Relaxed point defects in LaRbV2O7 (P63/mmc)

Each is one defect in a periodic cell, named by the atoms that it adds and removes. Nearby atoms may have rearranged, and its site needn't be the most stable one. Unless it was free, the lattice is the bulk crystal's, which may come from another functional.

One interstitial H atom (HLa6O42Rb6V12, charge +1), loosely relaxed in r2SCAN:
67
Lattice="8.937 5.1598 0 0 10.3195 0 0 0 15.502" pbc="T T T"
O 2.817 7.158 1.418
O 7.599 9.204 1.445
O 7.325 4.269 1.52
O 5.973 12.158 1.549
O 0.374 1.75 1.587
O 4.539 4.243 1.573
O 1.375 4.401 1.633
O 4.419 9.406 1.608
O 1.656 9.717 1.579
H 1.25 1.321 1.747
V 5.948 3.447 2.081
V 0.077 3.479 2.106
V 2.951 8.711 2.073
O 8.907 8.649 3.849
Rb 3.019 5.294 3.89
O 2.917 8.574 3.857
Rb 5.98 10.307 3.892
O 6.017 13.782 3.868
Rb 8.828 15.296 3.949
V 5.93 3.425 5.676
V 2.948 8.6 5.67
V 8.919 8.592 5.688
O 1.369 4.225 6.223
O 4.532 4.239 6.159
O 2.978 6.999 6.209
O 8.913 6.975 6.168
O 1.552 9.382 6.213
O 4.337 9.418 6.174
O 7.53 9.384 6.221
O 5.898 12.132 6.175
O 7.308 14.519 6.277
La 2.993 5.156 7.753
La 5.903 10.327 7.754
La 8.929 15.468 7.778
O 1.383 6.079 9.246
O 7.538 11.25 9.224
O 1.584 0.928 9.302
O 2.983 3.325 9.296
O 4.568 6.068 9.317
O 7.349 6.089 9.299
O 0 8.489 9.349
O 5.939 8.484 9.273
O 4.36 11.234 9.357
V 5.955 6.888 9.828
V 8.928 12.018 9.803
V 2.965 1.731 9.858
Rb 0.011 0.054 11.609
Rb 2.947 5.115 11.617
O 5.988 6.923 11.634
Rb 5.974 10.3 11.615
O 8.918 11.889 11.606
O 2.919 1.769 11.668
V 5.963 6.894 13.418
V 8.931 11.95 13.386
V 2.945 1.726 13.464
O 4.57 6.073 13.929
O 0.014 8.423 13.864
O 1.378 6.003 13.952
O 7.35 6.087 13.976
O 5.938 8.483 13.99
O 1.571 11.219 14.013
O 4.348 11.234 13.968
O 7.539 11.192 13.973
O 2.945 3.312 14.059
La 8.883 15.307 15.384
La 3.026 5.227 15.481
La 5.913 10.338 15.481

One interstitial H atom (HLa6O42Rb6V12, atomic moments summing to 0.9 μB), loosely relaxed in r2SCAN:
67
Lattice="8.937 5.1598 0 0 10.3195 0 0 0 15.502" pbc="T T T"
La 2.984 5.189 0.007
La 5.955 10.304 0.02
O 2.858 7.142 1.416
O 7.344 4.264 1.52
O 7.469 9.235 1.492
O 0.382 1.732 1.586
O 4.566 4.266 1.574
O 1.44 4.414 1.6
O 4.392 9.435 1.624
O 1.635 9.661 1.579
O 5.964 12.168 1.553
H 1.239 1.316 1.827
V 0.052 3.549 2.062
V 5.961 3.455 2.084
V 2.947 8.693 2.079
Rb 2.965 5.257 3.881
O 2.905 8.55 3.866
O 8.899 8.601 3.895
Rb 6.038 10.267 3.879
O 6.026 13.794 3.875
Rb 8.805 15.401 3.945
V 2.944 8.594 5.669
V 8.925 8.578 5.665
V 5.937 13.744 5.678
O 1.399 4.213 6.198
O 4.543 4.243 6.169
O 2.978 6.996 6.222
O 8.921 6.95 6.202
O 1.549 9.377 6.213
O 4.333 9.418 6.166
O 7.524 9.375 6.226
O 5.899 12.129 6.173
O 7.316 14.512 6.284
La 2.954 5.134 7.733
La 5.936 10.3 7.726
La 8.934 5.185 7.763
O 7.532 11.256 9.233
O 2.994 3.317 9.292
O 1.377 6.075 9.263
O 4.552 6.06 9.3
O 7.334 6.083 9.302
O 0.002 8.492 9.336
O 5.924 8.479 9.278
O 1.594 11.239 9.312
O 4.374 11.223 9.326
V 5.934 6.878 9.824
V 2.988 12.038 9.844
V 8.923 12.03 9.806
Rb 0 0.036 11.609
O 2.967 1.752 11.649
Rb 2.958 5.117 11.616
O 5.956 6.904 11.627
Rb 5.971 10.316 11.617
O 8.904 11.937 11.61
V 5.942 6.891 13.416
V 2.972 12.032 13.448
V 8.933 11.987 13.398
O 1.385 6.028 13.93
O 4.561 6.067 13.936
O 0.018 8.452 13.896
O 2.968 3.305 14.024
O 7.343 6.098 13.958
O 5.918 8.489 13.962
O 1.584 11.212 13.972
O 4.364 11.222 13.967
O 7.546 11.214 13.977
La 8.892 15.395 15.42
